Relaxed point defects in SiTeS (P21/c)

Each is one defect in a periodic cell, named by the atoms that it adds and removes. Nearby atoms may have rearranged, and its site needn't be the most stable one. Unless it was free, the lattice is the bulk crystal's, which may come from another functional.

One interstitial Al atom (AlS16Si16Te16, charge +3), loosely relaxed in r2SCAN+rVV10:
49
Lattice="5.2319 -7.6883 5.7014 5.2319 7.6883 5.7014 -4.3938 0 12.5922" pbc="T T T"
Si 0.608 0.803 0.8
Te 0.91 0.848 3.294
Te 3.233 4.679 5.536
Te 3.455 -3.095 5.595
S 3.905 0.931 5.713
S -0.878 -0.92 6.288
Al 5.937 -2.992 6.614
Si 5.885 0.979 6.586
Si 3.463 4.803 8.059
Si 3.283 -2.795 8.175
S 2.789 -4.762 8.823
Te 2.036 -0.769 8.751
S 2.76 2.917 8.821
S 5.472 4.723 8.835
S 5.439 -2.828 8.857
Te 6.078 0.809 9.059
Te -1.314 0.864 9.513
Si 4.781 -4.868 9.627
Si 4.734 2.881 9.639
Si 2.309 -0.956 11.291
S 9.13 0.937 11.376
Te 1.073 4.678 11.841
Te 1.01 -3.024 11.861
S 4.312 -0.955 12.029
S 1.665 0.946 12.023
Te 5.025 -4.673 12.106
Te 4.991 2.999 12.14
S -3.091 -1.011 12.563
Si 3.669 -6.715 12.697
Si 3.683 0.962 12.785
Si 1.286 -2.857 14.355
Te 7.366 -0.859 14.388
Si 1.289 4.801 14.359
Te -0.054 -0.792 14.915
S 3.296 -2.859 15.129
S 0.605 2.926 15.165
S 3.26 4.793 15.2
S 0.596 -4.686 15.265
Te 3.954 0.877 15.29
Si 2.658 -4.772 15.814
Si 2.604 2.884 15.929
Si 7.584 -0.952 16.895
Si 0.137 -0.854 17.373
S 6.914 0.96 17.633
S 2.189 -0.998 18.217
Te 3.058 -4.93 18.406
Te 2.867 2.902 18.471
Te 5.138 -0.868 20.654
Si 5.359 -0.987 23.159

One interstitial Al atom (AlS16Si16Te16, charge +1), loosely relaxed in r2SCAN+rVV10:
49
Lattice="5.2319 -7.6883 5.7014 5.2319 7.6883 5.7014 -4.3938 0 12.5922" pbc="T T T"
Si 0.54 0.893 0.854
Te 0.785 0.624 3.313
Te 2.893 -2.869 5.288
S 3.825 0.961 5.599
Te 3.43 4.633 5.757
S -0.908 -0.884 6.337
Si 5.771 0.968 6.495
Al 5.754 -2.69 7.156
Si 3.445 -2.624 7.745
Si 3.471 4.867 8.22
S 3.213 -4.542 8.695
Te 2.017 -0.775 8.666
S 2.758 2.968 8.942
Te 6.017 0.794 8.985
S 5.466 4.773 8.991
S 6.627 -3.346 9.069
Si 5.151 -4.771 9.621
Te -1.395 0.906 9.565
Si 4.751 2.878 9.698
Si 9.756 -0.964 10.647
Si 2.344 -0.953 11.157
S 9.036 0.908 11.433
Te 1.039 -3.004 11.768
S 1.702 0.944 11.936
Te 1.019 4.744 11.888
S 4.324 -0.988 11.988
Te 5.109 -4.665 12.148
Te 5.054 2.91 12.2
S -3.062 -0.857 12.529
Si 3.688 -6.645 12.733
Si 3.679 0.903 12.77
Si 1.218 -2.849 14.275
Si 1.227 4.818 14.397
Te 7.304 -0.821 14.464
Te -0.051 -0.754 14.822
S 0.472 -4.691 15.103
S 3.2 -2.905 15.112
S 0.545 2.928 15.163
S 3.213 4.783 15.203
Te 3.893 0.841 15.289
Si 2.473 -4.779 15.83
Si 2.552 2.867 15.907
Si 7.554 -0.894 16.962
Si -0.05 -0.927 17.307
S 6.913 1.024 17.682
S 2.009 -1.018 18.246
Te 2.69 -4.692 18.405
Te 2.839 2.864 18.433
Te 5.103 -0.852 20.731

One interstitial Al atom (AlS16Si16Te16, charge -1), relaxed in r2SCAN+rVV10:
49
Lattice="5.2319 -7.6883 5.7014 5.2319 7.6883 5.7014 -4.3938 0 12.5922" pbc="T T T"
Si 0.643 0.901 0.906
Te 0.943 0.816 3.367
Si 4.372 -1.519 4.796
Si 4.614 6.663 5.085
Te 2.198 -2.675 5.419
S 4.145 0.554 5.612
Te 3.233 4.656 5.68
S -0.95 -0.831 6.278
Al 5.795 -2.446 6.67
Si 3.446 -2.59 7.573
Si 3.328 4.777 8.163
S 3.221 -4.49 8.613
Te 2.059 -0.751 8.69
S 6.484 -3.065 8.812
S 5.341 4.721 8.835
Te 6.083 0.854 9.043
S 2.664 2.903 8.962
Si 5.181 -4.58 9.461
Te -1.3 0.969 9.464
Si 4.698 2.839 9.665
Si 2.298 -0.976 11.16
S 9.126 0.865 11.528
Te 1.048 -3.062 11.741
Te 5.084 -4.581 12.025
S 1.551 0.867 11.997
Te 1.001 4.778 11.962
S 4.25 -0.943 12.054
Te 4.91 2.916 12.204
Si 3.674 -6.574 12.642
S -3 -0.947 12.744
Si 3.533 0.928 12.813
Si 1.155 -2.88 14.253
Te 7.236 -0.864 14.457
Si 1.254 4.851 14.476
Te -0.148 -0.891 14.91
S 0.472 -4.741 15.125
S 3.161 -2.903 15.069
S 0.529 2.964 15.195
S 3.256 4.745 15.228
Te 3.778 0.805 15.331
Si 2.492 -4.787 15.788
Si 2.527 2.87 15.988
Si 7.502 -0.874 16.96
S 6.873 1.063 17.643
Te 2.781 -4.726 18.333
Te 2.739 2.973 18.481
S 2.921 -0.853 18.618
Si 1.669 0.768 19.086
Te 5.296 -0.77 20.916

One interstitial Al atom (AlS16Si16Te16, atomic moments summing to 0.5 μB), loosely relaxed in r2SCAN+rVV10:
49
Lattice="5.2319 -7.6883 5.7014 5.2319 7.6883 5.7014 -4.3938 0 12.5922" pbc="T T T"
Si 0.571 0.902 0.894
Te 0.909 0.79 3.347
Si 4.363 -1.349 4.776
Si 4.563 6.683 5.037
Te 2.468 -2.916 5.304
S 3.999 0.604 5.683
Te 3.323 4.613 5.708
S -0.911 -0.855 6.298
Si 5.958 0.814 6.509
Al 5.781 -2.529 6.883
Si 3.438 -2.644 7.59
Si 3.355 4.827 8.177
S 3.234 -4.513 8.651
Te 2.095 -0.767 8.656
S 5.359 4.789 8.908
S 6.484 -3.071 8.966
Te 6.071 0.872 9.038
S 2.689 2.94 8.955
Te -1.341 0.934 9.512
Si 5.176 -4.621 9.552
Si 4.705 2.887 9.679
Si 2.342 -0.983 11.138
S 9.058 0.868 11.507
Te 1.057 -3.047 11.727
S 1.62 0.887 11.929
Te 1.01 4.771 11.927
S 4.303 -0.952 12.013
Te 5.099 -4.597 12.101
Te 4.935 2.953 12.209
Si 3.699 -6.607 12.683
S -3.041 -0.906 12.674
Si 3.589 0.92 12.779
Si 1.205 -2.866 14.235
Si 1.227 4.842 14.44
Te 7.255 -0.822 14.462
Te -0.056 -0.83 14.895
S 0.482 -4.716 15.082
S 3.198 -2.911 15.069
S 0.509 2.951 15.166
S 3.215 4.761 15.236
Te 3.808 0.831 15.295
Si 2.486 -4.78 15.793
Si 2.505 2.865 15.955
Si 7.541 -0.883 16.959
S 6.912 1.048 17.656
Te 2.7 -4.702 18.361
S 2.664 -0.919 18.501
Te 2.725 2.953 18.464
Te 5.226 -0.787 20.851

One interstitial Al atom (AlS16Si16Te16, charge +2, atomic moments summing to 0.5 μB), loosely relaxed in r2SCAN+rVV10:
49
Lattice="5.2319 -7.6883 5.7014 5.2319 7.6883 5.7014 -4.3938 0 12.5922" pbc="T T T"
Si 0.643 0.966 0.773
Te 0.954 0.922 3.266
Si 4.611 -0.963 5.056
Te 3.34 -3.036 5.634
Te 3.246 4.742 5.553
S 3.904 0.919 5.763
S -0.862 -0.94 6.309
Si 5.923 1.003 6.499
Si -1.503 0.974 7.032
Si 3.499 -2.858 8.148
Si 3.527 4.834 8.069
Te 2.106 -0.826 8.681
S 2.875 2.937 8.84
S 5.532 4.815 8.838
S 2.846 -4.746 8.923
S 5.495 -2.838 8.923
Te 6.204 0.904 8.991
Te -1.325 0.841 9.553
Si 4.871 2.929 9.616
Si 4.853 -4.743 9.674
Si 2.314 -0.908 11.176
S 9.148 0.987 11.346
Te 0.984 4.779 11.746
Te 0.947 -2.884 11.815
S 1.735 1.138 11.871
S 4.303 -0.854 11.958
Te 5.1 3.068 12.147
Te 5.101 -4.698 12.182
S -3.035 -0.881 12.564
Si 3.777 1.062 12.756
Al -0.155 1.226 13.376
Si 1.186 4.819 14.245
Si 1.297 -2.89 14.307
Te 7.413 -0.828 14.377
S 0.63 -4.755 15.119
S 3.29 -2.876 15.068
Te -0.218 -1.002 15.11
S 0.478 2.862 15.066
S 3.168 4.684 15.051
Te 3.801 0.761 15.246
Si 2.651 -4.781 15.838
Si 2.55 2.817 15.891
Si 7.63 -0.898 16.878
S 6.962 0.984 17.656
S 2.252 -0.857 18.282
Te 2.842 -4.624 18.41
Te 2.722 3.09 18.373
Te 5.139 -0.869 20.682
Si 5.408 -0.932 23.2
